Relaxed surfaces of Sc6Ni2Rh (Immm)

Miller indices refer to the conventional cell with roughly a = 8.8 Å, b = 8.8 Å, c = 8.7 Å. A slab's termination, or an adsorbate's site, needn't be the most stable one. Unless it was free, the lattice is the bulk crystal's, which may come from another functional.

A (110) slab (8 Ni, 4 Rh and 24 Sc atoms), relaxed in r2SCAN with the first 13 atoms held:
36
Lattice="7.617 0 0 -2.5747 7.1686 0 0 0 26.8204" pbc="T T F"
Sc 2.982 1.4 11.29
Sc 4.732 3.889 11.29
Sc -0.012 2.603 11.954
Sc 2.589 6.3 11.954
Sc -1.907 6.699 12.624
Rh 5.456 1.52 13.148
Rh 0.36 5.104 13.148
Sc 2.627 3.51 13.672
Sc 3.307 0.437 14.342
Sc 5.749 3.908 14.342
Sc 0.313 1.639 15.007
Sc 3.605 6.319 15.007
Ni -1.328 6.292 15.32
Sc 7.603 0.01 7.699
Sc 3.252 0.757 8.163
Sc 5.429 3.852 8.163
Sc 0.855 2.922 8.814
Sc 2.581 5.376 8.814
Ni 3.466 2.92 9.238
Ni 1.052 0.702 9.838
Sc 5.851 1.242 9.812
Ni 4.737 5.942 9.838
Sc -0.218 5.511 10.298
Ni 1.988 3.959 11.003
Sc 0.879 4.74 16.131
Ni 2.283 2.322 16.293
Ni 3.629 4.235 16.293
Sc 4.963 1.867 16.419
Ni 7.545 0.051 17.039
Sc 2.487 0.204 17.689
Sc 5.691 4.759 17.689
Sc -0.15 2.241 18.215
Sc 2.883 6.552 18.215
Sc 2.779 3.403 18.583
Rh 0.65 4.9 18.682
Rh 4.851 1.945 18.846

A (100) slab (12 Ni, 6 Rh and 36 Sc atoms), relaxed in r2SCAN:
54
Lattice="8.5847 0 0 0 8.7643 0 0 0 28.2228" pbc="T T F"
Sc 4.292 2.894 7.849
Sc 4.292 5.87 7.849
Sc 2.412 0 8.171
Sc 6.173 0 8.171
Ni 4.292 1.214 9.446
Ni 4.292 7.55 9.446
Ni 3.067 4.382 9.58
Ni 5.517 4.382 9.58
Sc 1.602 2.397 9.676
Sc 6.983 2.397 9.676
Sc 1.602 6.367 9.676
Sc 6.983 6.367 9.676
Rh 0 0 9.812
Rh 0 4.382 10.26
Sc 4.292 2.838 11.417
Sc 4.292 5.926 11.417
Sc 2.708 0 11.53
Sc 5.877 0 11.53
Sc 0 1.519 12.258
Sc 1.648 4.382 12.253
Sc 6.937 4.382 12.253
Sc 0 7.246 12.258
Ni 1.261 0 14.111
Rh 4.292 0 14.111
Ni 7.324 0 14.111
Sc 2.684 2.084 14.111
Sc 5.9 2.084 14.111
Ni 0 3.244 14.111
Rh 4.292 4.382 14.111
Ni 0 5.52 14.111
Sc 2.684 6.68 14.111
Sc 5.9 6.68 14.111
Sc 0 1.519 15.965
Sc 1.648 4.382 15.97
Sc 6.937 4.382 15.97
Sc 0 7.246 15.965
Sc 2.708 0 16.693
Sc 5.877 0 16.693
Sc 4.292 2.838 16.806
Sc 4.292 5.926 16.806
Rh 0 4.382 17.963
Rh 0 0 18.411
Sc 1.602 2.397 18.546
Sc 6.983 2.397 18.546
Sc 1.602 6.367 18.546
Sc 6.983 6.367 18.546
Ni 3.067 4.382 18.643
Ni 5.517 4.382 18.643
Ni 4.292 1.214 18.777
Ni 4.292 7.55 18.777
Sc 2.412 0 20.052
Sc 6.173 0 20.052
Sc 4.292 2.894 20.374
Sc 4.292 5.87 20.374

A (111) slab (20 Ni, 10 Rh and 60 Sc atoms), relaxed in r2SCAN:
90
Lattice="12.2683 0 0 6.0071 10.9166 0 0 0 26.5794" pbc="T T F"
Sc 7.026 4.914 7.541
Ni 13.316 8.319 7.611
Ni 8.224 2.725 7.672
Sc 8.22 10.628 7.903
Sc 12.688 2.359 8.038
Sc 15.862 7.755 7.976
Sc 14.294 10.83 7.992
Sc 13.244 5.675 8.087
Sc 5.781 1.96 8.401
Sc 11.297 9.655 8.401
Sc 10.234 4.546 8.502
Rh 6.178 7.593 8.535
Rh 3.105 2.107 8.579
Sc 8.77 7.368 8.595
Ni 10.087 1.772 8.668
Sc 4.099 4.643 8.711
Ni 11.288 7.055 8.937
Sc 17.374 10.431 8.963
Ni 14.781 6.257 9.917
Ni 1.012 0.848 9.985
Sc 13.457 8.379 10.046
Sc 8.122 3.11 10.163
Rh 6.34 0.338 10.549
Sc 6.496 5.932 10.476
Sc 3.658 0.449 10.588
Sc 1.99 3.455 10.57
Sc 7.258 9.131 10.616
Rh 9.259 5.753 10.745
Sc 11.21 2.395 10.847
Sc 8.961 0.105 11.065
Sc 11.992 5.535 11.067
Sc 16.557 8.148 11.069
Sc 10.41 8.315 11.149
Sc 5.127 3.115 11.377
Ni 3.879 5.315 11.441
Ni 17.504 10.676 11.586
Ni 7.166 4.539 12.54
Sc 1.179 1.226 12.647
Ni 8.436 9.928 12.713
Sc 14.353 6.892 12.829
Sc 12.627 9.712 12.885
Sc 9.698 4.186 12.969
Sc 8.222 7.105 12.952
Sc 7.326 1.932 13.085
Rh 12.395 4.026 13.29
Rh 15.399 9.484 13.29
Sc 5.196 6.12 13.494
Sc 4.3 0.947 13.628
Sc 2.825 3.866 13.61
Sc 5.903 9.256 13.694
Sc 10.438 1.16 13.751
Sc 11.344 6.826 13.932
Ni 10.094 9.04 13.866
Ni 5.356 3.513 14.039
Ni 13.294 8.293 14.994
Ni 8.643 2.737 15.139
Sc 7.395 4.937 15.203
Sc 8.119 10.654 15.43
Sc 12.799 2.517 15.512
Sc 15.83 7.947 15.515
Sc 14.24 10.82 15.511
Sc 13.581 5.657 15.733
Rh 3.263 2.299 15.835
Sc 10.532 4.597 16.009
Sc 8.864 7.603 15.992
Rh 6.182 7.713 16.03
Sc 11.271 9.837 15.963
Sc 6.027 2.12 16.104
Sc 4.4 4.942 16.416
Sc 17.34 10.589 16.533
Ni 11.51 7.204 16.595
Ni 10.009 1.795 16.662
Ni 1.235 0.997 17.642
Sc 13.424 8.537 17.617
Sc 8.423 3.409 17.869
Ni 14.703 6.28 17.912
Rh 6.344 0.458 18.044
Sc 3.752 0.684 17.985
Rh 9.417 5.945 18.001
Sc 2.288 3.506 18.077
Sc 6.741 6.092 18.178
Sc 7.232 9.313 18.178
Sc 11.546 2.377 18.492
Sc 12.103 5.693 18.541
Sc 8.928 0.297 18.603
Sc 16.504 8.138 18.587
Sc 10.309 8.341 18.677
Ni 4.298 5.327 18.907
Sc 5.496 3.138 19.038
Ni 17.481 10.65 18.968

A (121) slab (12 Ni, 6 Rh and 36 Sc atoms), relaxed in r2SCAN with the first 18 atoms held:
54
Lattice="7.617 0 0 0.3117 12.5809 0 0 0 24.9117" pbc="T T F"
Ni 4.623 6.368 10.995
Sc 2.563 7.994 11.195
Ni 7.241 4.019 11.251
Sc 2.392 4.723 11.276
Sc 7.307 6.547 11.254
Rh 0.414 9.526 11.697
Sc 5.741 1.748 12.119
Ni 0.892 2.451 12.143
Sc 1.138 12.504 12.141
Sc 5.882 11.057 12.2
Ni 3.51 0.102 12.399
Sc 5.164 4.781 13.024
Sc 5.202 8.055 13.137
Sc 2.888 10.341 13.372
Rh 2.935 6.41 13.47
Sc 2.982 2.48 13.568
Sc 0.668 4.765 13.803
Sc 0.707 8.04 13.916
Sc 1.89 0.484 7.631
Ni 6.866 0.047 7.726
Sc 5.013 11.074 7.73
Sc 4.911 1.766 7.792
Ni 2.119 10.621 7.847
Rh 2.803 3.254 8.526
Sc 3.61 6.271 8.508
Sc 0.766 8.098 8.499
Sc 0.532 4.662 8.67
Ni 3.288 8.835 8.705
Ni 6.262 6.375 8.995
Sc 7.764 11.061 9.533
Sc 7.476 1.702 9.623
Sc 5.134 4.048 9.901
Rh 5.168 0.053 9.954
Sc 5.524 8.688 9.955
Sc 3.212 11.008 10.189
Sc 2.99 1.663 10.437
Ni 2.096 0.11 14.547
Sc 7.605 1.768 14.653
Sc 7.629 10.985 14.771
Sc 4.716 0.35 14.866
Ni 4.743 10.432 15.083
Rh 5.551 3.369 15.25
Sc 6.267 6.302 15.603
Sc 3.424 8.1 15.674
Ni 6.2 8.828 15.652
Sc 3.352 4.729 15.753
Ni 1.316 6.346 15.872
Sc 2.604 11.191 16.503
Rh 7.607 0.203 16.717
Sc 2.363 1.663 16.725
Sc 0.433 4.21 16.887
Sc 0.547 8.479 17.029
Sc 5.787 1.948 17.33
Sc 5.965 11.144 17.314

A (310) slab (16 Ni, 8 Rh and 48 Sc atoms), relaxed in r2SCAN with the first 30 atoms held:
72
Lattice="8.7643 0 0 -4.3822 13.6458 0 0 0 26.2631" pbc="T T F"
Sc 2.122 3.049 11.166
Sc 6.642 3.049 11.166
Sc -1.521 10.488 11.416
Sc 1.521 10.488 11.416
Sc 4.382 8.936 11.613
Rh 0 1.494 11.711
Rh 4.382 1.494 11.711
Sc 0 7.698 11.809
Sc 2.861 6.146 12.007
Sc 5.903 6.146 12.007
Sc -2.26 13.586 12.256
Sc 2.26 13.586 12.256
Ni 0 12.313 12.703
Sc 0 4.811 12.822
Ni -3.28 11.09 13.132
Ni 3.28 11.09 13.132
Sc 4.382 3.722 13.441
Ni 0 9.866 13.561
Sc -2.26 8.593 14.007
Sc 2.26 8.593 14.007
Sc 1.521 2.387 14.256
Sc 7.243 2.387 14.256
Sc 4.382 0.835 14.454
Rh 0 7.039 14.552
Rh 4.382 7.039 14.552
Sc 4.382 13.243 14.65
Sc -1.521 11.691 14.847
Sc 1.521 11.691 14.847
Sc 2.26 5.485 15.097
Sc 6.504 5.485 15.097
Ni 0.011 13.403 7.916
Sc 0 6.926 8.167
Ni 4.383 12.409 8.247
Sc -1.862 11.176 8.253
Sc 1.86 11.171 8.252
Sc 2.86 4.937 8.633
Sc 5.899 4.936 8.625
Sc 1.626 0.561 9.02
Sc 7.133 0.558 9.013
Sc 4.382 2.115 9.039
Sc -0.002 3.611 9.082
Rh -0.003 9.564 9.201
Rh 4.377 9.963 9.198
Sc -2.425 8.143 9.413
Sc 2.425 8.139 9.416
Ni 4.385 6.617 9.916
Ni -1.18 5.733 10.135
Ni 1.169 5.726 10.142
Sc -0.001 12.906 10.152
Ni 4.384 4.231 10.674
Sc 4.382 11.99 10.67
Ni -0.002 4.302 15.589
Sc 4.383 10.189 15.594
Ni 3.214 2.807 16.121
Ni 5.562 2.8 16.128
Sc 0.001 9.273 16.111
Ni -0.003 1.916 16.347
Sc 1.958 0.394 16.847
Sc 6.808 0.39 16.85
Rh 4.387 12.216 17.065
Rh 0.003 12.615 17.062
Sc 4.384 4.922 17.181
Sc 0 6.419 17.224
Sc 2.756 7.972 17.243
Sc 6.014 7.975 17.25
Sc 1.522 3.596 17.63
Sc 7.247 3.598 17.638
Ni 4.381 9.771 18.016
Sc -1.86 11.008 18.011
Sc 1.862 11.003 18.01
Sc 4.382 1.607 18.097
Ni -0.011 8.776 18.347
